Relaxed surfaces of LuSiO (R-3m)

Miller indices refer to the conventional cell with roughly a = 3.7 Å, c = 23.8 Å. A slab's termination, or an adsorbate's site, needn't be the most stable one. Unless it was free, the lattice is the bulk crystal's, which may come from another functional.

A (0001) slab (2 Lu, 2 O and 2 Si atoms), relaxed in RPBE:
6
Lattice="3.7672 0 0 -1.8836 3.2625 0 0 0 21.7355" pbc="T T F"
O 0 0 7.632
Lu 1.884 1.087 8.194
Si 0 2.175 10.372
Si 1.884 1.087 11.364
Lu 0 2.175 13.541
O 0 0 14.104

A (0001) slab with N added as an adsorbate (6 Lu, 1 N, 6 O and 6 Si atoms, net moment 0.3 μB), relaxed in RPBE with the first 9 atoms held:
19
Lattice="0 6.5249 0 -5.6507 3.2625 0 0 0 21.7355" pbc="T T F"
O 0 0 6.382
O -1.884 3.262 6.382
O -3.767 6.525 6.382
Lu -1.884 1.087 6.944
Lu -3.767 4.35 6.944
Lu 0 4.35 6.944
Si -3.767 2.175 9.122
Si 0 2.175 9.122
Si -1.884 5.437 9.122
Si -0.005 4.347 10.049
Si -3.767 4.355 10.049
Si -1.878 1.084 10.054
Lu -3.616 8.612 12.329
Lu -0.136 2.188 12.418
Lu -1.963 5.548 12.418
O -5.47 3.158 12.663
O -1.943 3.373 12.832
O -3.892 6.52 12.832
N -0.921 0.532 13.61

A (0001) slab with N added as an adsorbate (6 Lu, 1 N, 6 O and 6 Si atoms, net moment 0.3 μB), relaxed in RPBE with the first 9 atoms held:
19
Lattice="0 6.5249 0 -5.6507 3.2625 0 0 0 21.7355" pbc="T T F"
O 0 0 6.382
O -1.884 3.262 6.382
O -3.767 6.525 6.382
Lu -1.884 1.087 6.944
Lu -3.767 4.35 6.944
Lu 0 4.35 6.944
Si -3.767 2.175 9.122
Si 0 2.175 9.122
Si -1.884 5.437 9.122
Si -1.903 1.098 10.047
Si 0 4.328 10.047
Si -3.748 4.361 10.053
O -0.004 6.523 11.807
Lu -3.776 2.181 12.397
Lu 0.001 2.165 12.397
Lu -1.878 5.441 12.4
O -1.882 3.262 12.863
O -3.767 6.526 12.863
N -5.65 3.263 13.372

A (0001) slab with N added as an adsorbate (6 Lu, 1 N, 6 O and 6 Si atoms, net moment 1.4 μB), relaxed in RPBE with the first 9 atoms held:
19
Lattice="0 6.5249 0 -5.6507 3.2625 0 0 0 21.7355" pbc="T T F"
O 0 0 6.382
O -1.884 3.262 6.382
O -3.767 6.525 6.382
Lu -1.884 1.087 6.944
Lu -3.767 4.35 6.944
Lu 0 4.35 6.944
Si -3.767 2.175 9.122
Si 0 2.175 9.122
Si -1.884 5.437 9.122
Si -1.883 1.09 10.035
Si -3.767 4.35 9.999
Si 0 4.349 9.999
Lu -1.883 5.664 12.427
Lu -0.177 2.036 12.481
Lu -3.589 8.56 12.483
O -1.884 3.527 12.553
O -3.957 6.367 12.665
O -5.458 9.629 12.661
N -1.881 1.339 13.734
